Relaxed surfaces of FeIr3 (I4/mmm)

Miller indices refer to the conventional cell with roughly a = 3.8 Å, c = 7.6 Å. A slab's termination, or an adsorbate's site, needn't be the most stable one. Unless it was free, the lattice is the bulk crystal's, which may come from another functional.

A (112) slab (4 Fe and 12 Ir atoms, net moment 14.3 μB), relaxed in r2SCAN:
16
Lattice="4.6541 0 0 0 5.3919 0 0 0 20.9127" pbc="T T F"
Fe 4.642 0 7.147
Ir 2.332 1.36 7.219
Ir 4.617 2.696 7.239
Ir 2.332 4.032 7.219
Ir 3.102 0 9.343
Ir 0.768 1.338 9.363
Fe 3.084 2.696 9.364
Ir 0.768 4.054 9.363
Fe 1.539 0 11.548
Ir 3.855 1.358 11.55
Ir 3.855 4.034 11.55
Ir 1.521 2.696 11.57
Ir 0.006 0 13.674
Ir 2.291 1.336 13.694
Ir 2.291 4.056 13.694
Fe 4.635 2.696 13.766

A (112) slab with N added as an adsorbate (8 Fe, 24 Ir and 1 N atoms, net moment 28.9 μB), relaxed in r2SCAN with the first 16 atoms held:
33
Lattice="4.6541 5.3919 0 -4.6541 5.3919 0 0 0 20.9127" pbc="T T F"
Fe -0.012 5.392 5.897
Fe 4.642 5.392 5.897
Ir -0.038 2.696 5.989
Ir -2.322 4.032 5.969
Ir 2.332 4.032 5.969
Ir -2.322 6.752 5.969
Ir 2.332 6.752 5.969
Ir -0.038 8.088 5.989
Ir 0.768 1.338 8.113
Fe -1.57 2.696 8.114
Ir 0.768 4.054 8.113
Ir -1.552 5.392 8.093
Ir 3.102 5.392 8.093
Ir 0.768 6.73 8.113
Fe -1.57 8.088 8.114
Ir 0.768 9.446 8.113
Ir -0.798 1.342 10.33
Ir 1.531 2.704 10.322
Ir -0.776 4.04 10.299
Fe -3.118 5.392 10.283
Fe 1.531 5.392 10.282
Ir -0.776 6.743 10.299
Ir 1.531 8.08 10.322
Ir -0.798 9.442 10.33
Ir -4.582 5.392 12.419
Fe -0.038 2.647 12.499
Ir 2.325 3.996 12.506
Ir -2.346 4.062 12.451
Ir -0.055 5.392 12.506
Ir -2.346 6.722 12.451
Ir 2.325 6.787 12.506
Fe -0.038 8.136 12.499
N 1.536 5.392 13.59

A (112) slab with O added as an adsorbate (8 Fe, 24 Ir and 1 O atoms, net moment 27.9 μB), relaxed in r2SCAN with the first 16 atoms held:
33
Lattice="4.6541 5.3919 0 -4.6541 5.3919 0 0 0 20.9127" pbc="T T F"
Fe -0.012 5.392 5.897
Fe 4.642 5.392 5.897
Ir -0.038 2.696 5.989
Ir -2.322 4.032 5.969
Ir 2.332 4.032 5.969
Ir -2.322 6.752 5.969
Ir 2.332 6.752 5.969
Ir -0.038 8.088 5.989
Ir 0.768 1.338 8.113
Fe -1.57 2.696 8.114
Ir 0.768 4.054 8.113
Ir -1.552 5.392 8.093
Ir 3.102 5.392 8.093
Ir 0.768 6.73 8.113
Fe -1.57 8.088 8.114
Ir 0.768 9.446 8.113
Ir -0.794 1.355 10.285
Ir 1.533 2.696 10.312
Ir -0.794 4.037 10.285
Fe -3.116 5.395 10.281
Fe 1.538 5.389 10.281
Ir -0.799 6.746 10.304
Ir 1.53 8.088 10.309
Ir -0.799 9.43 10.304
Ir -2.349 4.072 12.421
Ir 0.059 5.335 12.403
Ir -4.595 5.448 12.403
Ir 2.305 6.711 12.421
Fe -0.068 2.696 12.505
Ir 2.301 4.093 12.519
Ir -2.354 6.69 12.519
Fe 0.09 8.088 12.561
O -1.453 8.088 13.661

A (112) slab with O added as an adsorbate (8 Fe, 24 Ir and 1 O atoms, net moment 28.3 μB), relaxed in r2SCAN with the first 16 atoms held:
33
Lattice="4.6541 5.3919 0 -4.6541 5.3919 0 0 0 20.9127" pbc="T T F"
Fe -0.012 5.392 5.897
Fe 4.642 5.392 5.897
Ir -0.038 2.696 5.989
Ir -2.322 4.032 5.969
Ir 2.332 4.032 5.969
Ir -2.322 6.752 5.969
Ir 2.332 6.752 5.969
Ir -0.038 8.088 5.989
Ir 0.768 1.338 8.113
Fe -1.57 2.696 8.114
Ir 0.768 4.054 8.113
Ir -1.552 5.392 8.093
Ir 3.102 5.392 8.093
Ir 0.768 6.73 8.113
Fe -1.57 8.088 8.114
Ir 0.768 9.446 8.113
Ir -0.819 1.365 10.303
Ir 1.529 2.697 10.309
Ir -0.818 4.027 10.305
Fe -3.117 5.385 10.298
Fe 1.537 5.399 10.296
Ir -0.788 6.758 10.292
Ir 1.534 8.089 10.303
Ir -0.789 9.418 10.291
Ir 0.001 0.06 12.415
Ir 2.301 4.083 12.427
Ir 0.001 5.335 12.415
Ir -2.353 6.705 12.427
Fe 0.08 2.696 12.508
Ir -2.312 4.098 12.51
Ir 2.341 6.685 12.512
Fe -0.127 8.089 12.542
O 1.458 8.089 13.637
